Relaxed surfaces of CdZnO2 (I-42d)

Miller indices refer to the conventional cell with roughly a = 4.9 Å, c = 9.4 Å. A slab's termination, or an adsorbate's site, needn't be the most stable one. Unless it was free, the lattice is the bulk crystal's, which may come from another functional.

A (110) slab (8 Cd, 16 O and 8 Zn atoms), relaxed in r2SCAN:
32
Lattice="5.7985 0 0 -1.7098 5.5407 0 0 0 26.7043" pbc="T T F"
O -0.804 4.723 7.197
Cd 2.738 0.11 7.458
O 3.122 2.146 7.48
Zn 4.796 2.934 7.622
O 0.202 2.165 8.922
Zn 2.074 2.762 9.015
Cd 4.059 5.539 9.016
O 2.053 4.714 9.181
O 2.927 1.951 10.628
Cd -0.832 2.754 10.806
Zn 1.199 5.523 10.774
O -0.682 4.942 10.883
O 2.227 4.94 12.352
Cd 2.071 2.75 12.487
Zn -1.689 5.515 12.476
O 0.031 1.941 12.645
O -0.824 4.711 14.059
Zn -0.834 2.745 14.228
Cd 1.216 5.52 14.218
O 3.081 2.169 14.352
O 0.173 2.172 15.822
Zn 2.054 2.753 15.93
Cd -1.687 5.525 15.898
O 2.072 4.721 16.076
O 2.908 1.944 17.523
Cd 4.914 2.768 17.689
Zn 1.219 5.532 17.69
O -0.653 4.935 17.783
Zn 5.651 0.163 19.082
Cd 1.883 2.88 19.247
O 2.267 4.917 19.225
O 0.051 1.953 19.507

A (102) slab (14 Cd, 28 O and 14 Zn atoms), relaxed in r2SCAN:
56
Lattice="4.8691 0 0 0 13.4873 0 0 0 24.7541" pbc="T T F"
O 3.767 1.797 7.221
O 3.92 5.045 7.344
O 3.5 11.766 7.305
O 3.658 8.263 7.448
Cd 4.705 10.069 7.478
Cd 4.723 13.452 7.472
Zn 4.648 3.37 7.616
Zn 4.651 6.716 7.638
Cd 2.43 5.01 8.944
O 1.232 6.828 8.913
Cd 2.457 1.599 8.967
O 1.087 3.296 9.044
Zn 2.443 8.374 8.965
O 1.42 10.05 8.974
Zn 2.47 11.717 8.964
O 1.26 13.262 9.128
O 3.678 11.799 10.548
O 3.878 1.536 10.682
Zn 0.021 3.227 10.722
Cd 0.001 6.607 10.741
O 3.471 8.302 10.684
Cd 0.03 9.975 10.695
Zn 0.035 13.339 10.697
O 3.667 4.771 10.803
O 1.248 3.29 12.256
Cd 2.478 1.467 12.374
Zn 2.469 4.834 12.37
O 1.452 6.528 12.377
Zn 2.469 8.222 12.384
Cd 2.478 11.589 12.38
O 1.059 13.272 12.377
O 1.248 9.766 12.499
Cd 0.001 6.449 14.013
O 3.667 8.285 13.951
Zn 0.021 9.829 14.032
Cd 0.03 3.081 14.059
O 3.471 4.754 14.07
O 3.878 11.52 14.072
Zn 0.035 13.204 14.057
O 3.678 1.257 14.206
O 1.26 13.281 15.626
O 1.087 9.76 15.71
Zn 2.47 1.339 15.79
O 1.42 3.005 15.78
Zn 2.443 4.681 15.789
O 1.232 6.227 15.841
Cd 2.43 8.045 15.81
Cd 2.457 11.457 15.787
Zn 4.651 6.339 17.116
Zn 4.648 9.686 17.138
Cd 4.705 2.987 17.276
O 3.658 4.793 17.306
Cd 4.723 13.091 17.282
O 3.5 1.289 17.449
O 3.92 8.011 17.41
O 3.767 11.259 17.533

A (103) slab (16 Cd, 32 O and 16 Zn atoms), relaxed in r2SCAN with the first 22 atoms held:
64
Lattice="9.0022 0 0 2.6336 9.3754 0 0 0 24.865" pbc="T T F"
Zn 9.337 2.435 10.794
Zn 10.654 7.122 10.794
O 2.204 2.973 11.122
O 3.521 7.661 11.122
Zn 3.519 1.54 11.45
Zn 4.836 6.228 11.45
O 5.284 2.309 11.881
O 6.6 6.997 11.881
Cd 6.704 0.646 12.105
Cd 8.02 5.333 12.105
O 8.677 1.557 12.433
O 9.994 6.244 12.433
Cd 2.203 4.439 12.76
Cd 3.519 9.127 12.76
O 2.964 0.432 12.984
O 4.281 5.119 12.984
Zn 5.387 3.544 13.415
Zn 6.704 8.232 13.415
O 7.256 4.083 13.743
O 8.573 8.77 13.743
Zn 8.571 2.65 14.071
Zn 9.888 7.338 14.071
O 8.24 0.021 7.045
Cd 0.951 1.254 7.295
O 2.634 2.476 7.678
Cd 2.234 7.435 7.714
O 4.363 7.64 7.842
Zn 4.149 1.6 8.341
O 5.96 1.869 8.531
Zn 5.479 6.32 8.499
O 7.343 6.511 8.539
Zn 7.372 0.609 8.737
Zn 8.694 5.392 9.108
O 10.532 5.914 9.101
Cd 2.784 4.07 9.256
O 9.147 1.193 9.389
Cd 4.27 8.985 9.585
O 3.618 0.432 9.835
O 4.743 5.053 9.777
Cd 6.123 3.355 10.089
Cd 7.504 8.062 10.094
O 8.224 4.02 10.348
O 9.579 8.689 10.283
O 2.647 8.044 14.549
O 1.305 3.51 14.553
Cd 2.662 1.785 14.759
Cd 4.194 6.513 14.76
O 4.637 2.69 15.022
O 6.256 7.149 15.094
Cd 5.915 0.954 15.248
O 8.031 1.463 15.437
Cd 7.398 5.286 15.618
Zn 1.771 4.898 15.786
O 9.407 6.244 15.784
Zn 0.21 0.009 16.086
O 2.071 0.297 16.164
O 3.488 5.183 16.415
Zn 6.228 8.643 16.362
Zn 4.867 3.938 16.508
O 7.847 9.237 17.031
O 6.615 3.867 17.171
Cd 9.519 7.91 17.161
Cd 7.398 1.94 17.547
O 8.236 0.013 17.812

A (112) slab (8 Cd, 16 O and 8 Zn atoms), relaxed in r2SCAN with the first 12 atoms held:
32
Lattice="5.7985 0 0 0 6.886 0 0 0 25.4614" pbc="T T F"
Zn 3.754 0 10.763
Zn 0.855 1.722 10.763
Cd 3.754 3.443 10.763
Cd 0.855 5.165 10.763
O 0.852 1.858 12.731
O 3.752 6.749 12.731
O 3.589 3.58 12.951
O 0.69 5.028 12.951
Cd 1.71 0 13.533
Cd 4.609 1.722 13.533
Zn 1.71 3.443 13.533
Zn 4.609 5.165 13.533
O 2.12 6.767 7.268
O 4.775 4.972 7.443
O 1.947 3.586 7.488
Zn 2.956 5.168 7.948
Cd 0.14 6.644 7.948
Cd 2.656 1.726 8.004
Zn 0.206 3.755 8.084
O 5.788 3.28 9.954
O 2.89 5.299 9.991
O 5.625 0.155 10.1
O 2.744 1.59 10.21
O 1.457 3.249 15.468
O 4.661 5.28 15.481
O 4.471 1.415 15.659
O 1.722 0.099 15.918
Zn 5.626 6.84 15.892
Zn 2.655 1.892 16.337
Cd 5.33 3.347 16.433
Cd 2.62 5.016 16.412
O 3.434 3.317 17.457
